Relaxed structures: Fm-3m Au(100) on I-42m Ag2ZnSnS4(001)

13 cells of Au(100) on 4 of Ag2ZnSnS4(001), with [05-1] along [100]; the film is strained by +4.0% and +4.0% in the plane and −7.3% along its normal. The learned potential PET-MAD placed the film on the substrate, for up to three pairs of terminations. DFT then relaxed up to 6 Å on each side of the interface, with the rest of the substrate held and the rest of the film rigid, and the same atoms of each slab alone.

The interface (Ag32Au78S64Sn16Zn16), relaxed in r2SCAN+rVV10:
206
Lattice="10.9014 0 0 0 10.9014 0 0 0 48" pbc="T T F"
Ag 2.716 0.005 7.031
Ag 8.167 0.005 7.031
Ag 2.716 5.455 7.031
Ag 8.167 5.455 7.031
S 1.13 1.625 7.442
S 6.581 1.625 7.442
S 4.308 3.839 7.438
S 9.759 3.839 7.438
S 1.13 7.076 7.442
S 6.581 7.076 7.442
S 4.308 9.29 7.438
S 9.759 9.29 7.438
Zn 2.724 2.728 8.829
Zn 8.174 2.728 8.829
Zn 2.724 8.179 8.829
Zn 8.174 8.179 8.829
Sn 5.448 0.004 8.888
Sn 10.899 0.004 8.888
Sn 5.448 5.455 8.888
Sn 10.899 5.455 8.888
S 4.025 1.396 10.278
S 9.476 1.396 10.278
S 1.422 4.066 10.277
S 6.872 4.066 10.277
S 4.025 6.847 10.278
S 9.476 6.847 10.278
S 1.422 9.516 10.277
S 6.872 9.516 10.277
Ag 2.725 0 11.919
Ag 8.176 0 11.919
Ag 0 2.725 11.919
Ag 5.451 2.725 11.919
Ag 2.725 5.451 11.919
Ag 8.176 5.451 11.919
Ag 0 8.176 11.919
Ag 5.451 8.176 11.919
S 1.328 1.328 13.558
S 6.779 1.328 13.558
S 4.122 4.122 13.558
S 9.573 4.122 13.558
S 1.328 6.779 13.558
S 6.779 6.779 13.558
S 4.122 9.573 13.558
S 9.573 9.573 13.558
Zn 0 0 14.957
Zn 5.451 0 14.957
Sn 2.725 2.725 14.957
Sn 8.176 2.725 14.957
Zn 0 5.451 14.957
Zn 5.451 5.451 14.957
Sn 2.725 8.176 14.957
Sn 8.176 8.176 14.957
S 4.122 1.328 16.355
S 9.573 1.328 16.355
S 1.328 4.122 16.355
S 6.779 4.122 16.355
S 4.122 6.779 16.355
S 9.573 6.779 16.355
S 1.328 9.573 16.355
S 6.779 9.573 16.355
Ag 2.725 0 17.995
Ag 8.176 0 17.995
Ag 0 2.725 17.995
Ag 5.451 2.725 17.995
Ag 2.725 5.451 17.995
Ag 8.176 5.451 17.995
Ag 0 8.176 17.995
Ag 5.451 8.176 17.995
S 1.397 1.397 19.634
S 6.848 1.397 19.634
S 4.054 4.054 19.634
S 9.504 4.054 19.634
S 1.397 6.848 19.634
S 6.848 6.848 19.634
S 4.054 9.504 19.634
S 9.504 9.504 19.634
Sn 0 0 21.032
Sn 5.451 0 21.032
Zn 2.725 2.725 21.032
Zn 8.176 2.725 21.032
Sn 0 5.451 21.032
Sn 5.451 5.451 21.032
Zn 2.725 8.176 21.032
Zn 8.176 8.176 21.032
S 4.054 1.397 22.431
S 9.504 1.397 22.431
S 1.397 4.054 22.431
S 6.848 4.054 22.431
S 4.054 6.848 22.431
S 9.504 6.848 22.431
S 1.397 9.504 22.431
S 6.848 9.504 22.431
Ag 2.725 0 24.07
Ag 8.176 0 24.07
Ag 0 2.725 24.07
Ag 5.451 2.725 24.07
Ag 2.725 5.451 24.07
Ag 8.176 5.451 24.07
Ag 0 8.176 24.07
Ag 5.451 8.176 24.07
S 1.239 1.254 25.718
S 4.172 4.13 25.66
S 9.534 4.056 25.702
S 1.327 6.824 25.69
S 6.759 6.772 25.658
S 4.127 9.582 25.746
S 6.764 1.299 25.759
S 9.568 9.575 25.762
Sn 2.706 2.703 26.968
Zn 10.875 5.432 27.007
Zn 5.48 5.466 27.102
Sn 8.108 8.177 27.084
Zn 5.348 0.1 27.175
Sn 8.181 2.665 27.176
Sn 2.738 8.164 27.152
Zn 10.891 10.832 27.257
S 1.607 4.398 28.293
S 9.343 6.568 28.425
S 3.911 1.306 28.541
S 6.891 4.228 28.522
S 4.137 6.72 28.537
S 6.706 9.535 28.525
S 1.42 9.568 28.629
S 9.516 1.27 28.661
Ag 4.689 3.513 29.548
Ag 0.363 2.842 29.65
Ag 0.141 7.733 29.799
Ag 4.982 8.363 30.357
Au 7.67 9.021 30.704
Au 8.789 6.471 31.022
Au 7.938 0.776 31.222
Au 6.881 4.302 31.222
Au 4.326 5.782 31.216
Au 2.665 3.461 31.42
Au 0.427 5.266 31.363
Au 2.241 7.809 31.489
Au 10.248 9.804 31.496
Au 3.539 10.418 31.5
Au 1.127 1.052 31.572
Au 5.303 1.759 31.55
Au 9.408 3.086 31.575
Au 6.612 6.631 32.841
Au 5.984 10.463 33.01
Au 10.788 7.431 33.106
Au 4.321 8.19 33.176
Au 4.883 4.024 33.278
Au 2.415 5.718 33.33
Au 8.312 8.9 33.288
Au 9.845 0.822 33.4
Au 3.222 1.529 33.421
Au 7.352 2.442 33.383
Au 0.672 3.242 33.374
Au 8.998 5.067 33.374
Au 1.513 9.849 33.356
Au 4.543 6.175 35.14
Au 3.719 10.281 35.139
Au 7.773 0.247 35.176
Au 1.115 1.098 35.228
Au 5.317 1.913 35.209
Au 9.477 2.872 35.234
Au 2.804 3.662 35.225
Au 6.93 4.541 35.194
Au 0.282 5.38 35.18
Au 1.999 7.82 35.188
Au 6.197 8.623 35.175
Au 10.333 9.489 35.192
Au 8.676 7.008 35.252
Au 9.928 0.708 37.096
Au 3.219 1.547 37.096
Au 7.412 2.385 37.096
Au 0.704 3.224 37.096
Au 4.896 4.062 37.096
Au 9.089 4.901 37.096
Au 2.381 5.739 37.096
Au 6.573 6.578 37.096
Au 10.766 7.417 37.096
Au 4.058 8.255 37.096
Au 8.251 9.094 37.096
Au 1.542 9.932 37.096
Au 5.735 10.771 37.096
Au 7.83 0.286 39.028
Au 1.122 1.125 39.028
Au 5.315 1.963 39.028
Au 9.508 2.802 39.028
Au 2.799 3.64 39.028
Au 6.992 4.479 39.028
Au 0.283 5.317 39.028
Au 4.476 6.156 39.028
Au 8.669 6.995 39.028
Au 1.96 7.833 39.028
Au 6.153 8.672 39.028
Au 10.346 9.51 39.028
Au 3.638 10.349 39.028
Au 9.929 0.706 40.914
Au 3.221 1.545 40.914
Au 7.413 2.384 40.914
Au 0.705 3.222 40.914
Au 4.898 4.061 40.914
Au 9.091 4.899 40.914
Au 2.382 5.738 40.914
Au 6.575 6.576 40.914
Au 10.768 7.415 40.914
Au 4.059 8.254 40.914
Au 8.252 9.092 40.914
Au 1.544 9.931 40.914
Au 5.736 10.769 40.914

The strained slab of Fm-3m Au(100) alone (Au78), relaxed in r2SCAN+rVV10:
78
Lattice="10.9014 0 0 0 10.9014 0 0 0 23.04" pbc="T T F"
Au 7.837 0.278 6.839
Au 1.129 1.117 6.839
Au 5.321 1.955 6.839
Au 9.514 2.794 6.839
Au 2.806 3.632 6.839
Au 6.998 4.471 6.839
Au 0.29 5.309 6.839
Au 4.483 6.148 6.839
Au 8.676 6.987 6.839
Au 1.967 7.825 6.839
Au 6.16 8.664 6.839
Au 10.353 9.502 6.839
Au 3.644 10.341 6.839
Au 9.933 0.697 8.697
Au 3.225 1.536 8.697
Au 7.418 2.375 8.697
Au 0.709 3.213 8.697
Au 4.902 4.052 8.697
Au 9.095 4.89 8.697
Au 2.386 5.729 8.697
Au 6.579 6.567 8.697
Au 10.772 7.406 8.697
Au 4.063 8.245 8.697
Au 8.256 9.083 8.697
Au 1.548 9.922 8.697
Au 5.74 10.76 8.697
Au 7.837 0.278 10.589
Au 1.128 1.117 10.589
Au 5.321 1.955 10.589
Au 9.514 2.794 10.589
Au 2.805 3.633 10.589
Au 6.998 4.471 10.589
Au 0.29 5.31 10.589
Au 4.482 6.148 10.589
Au 8.675 6.987 10.589
Au 1.967 7.825 10.589
Au 6.16 8.664 10.589
Au 10.353 9.502 10.589
Au 3.644 10.341 10.589
Au 9.933 0.698 12.482
Au 3.225 1.536 12.482
Au 7.417 2.375 12.482
Au 0.709 3.213 12.482
Au 4.902 4.052 12.482
Au 9.095 4.89 12.482
Au 2.386 5.729 12.482
Au 6.579 6.567 12.482
Au 10.772 7.406 12.482
Au 4.063 8.245 12.482
Au 8.256 9.083 12.482
Au 1.547 9.922 12.482
Au 5.74 10.76 12.482
Au 7.836 0.276 14.414
Au 1.127 1.114 14.414
Au 5.32 1.953 14.414
Au 9.513 2.791 14.414
Au 2.804 3.63 14.414
Au 6.997 4.468 14.414
Au 0.289 5.307 14.414
Au 4.481 6.145 14.414
Au 8.674 6.984 14.414
Au 1.966 7.823 14.414
Au 6.159 8.661 14.414
Au 10.351 9.5 14.414
Au 3.643 10.338 14.414
Au 9.934 0.696 16.3
Au 3.226 1.534 16.3
Au 7.419 2.373 16.3
Au 0.71 3.212 16.3
Au 4.903 4.05 16.3
Au 9.096 4.889 16.3
Au 2.387 5.727 16.3
Au 6.58 6.566 16.3
Au 10.773 7.404 16.3
Au 4.065 8.243 16.3
Au 8.257 9.082 16.3
Au 1.549 9.92 16.3
Au 5.742 10.759 16.3
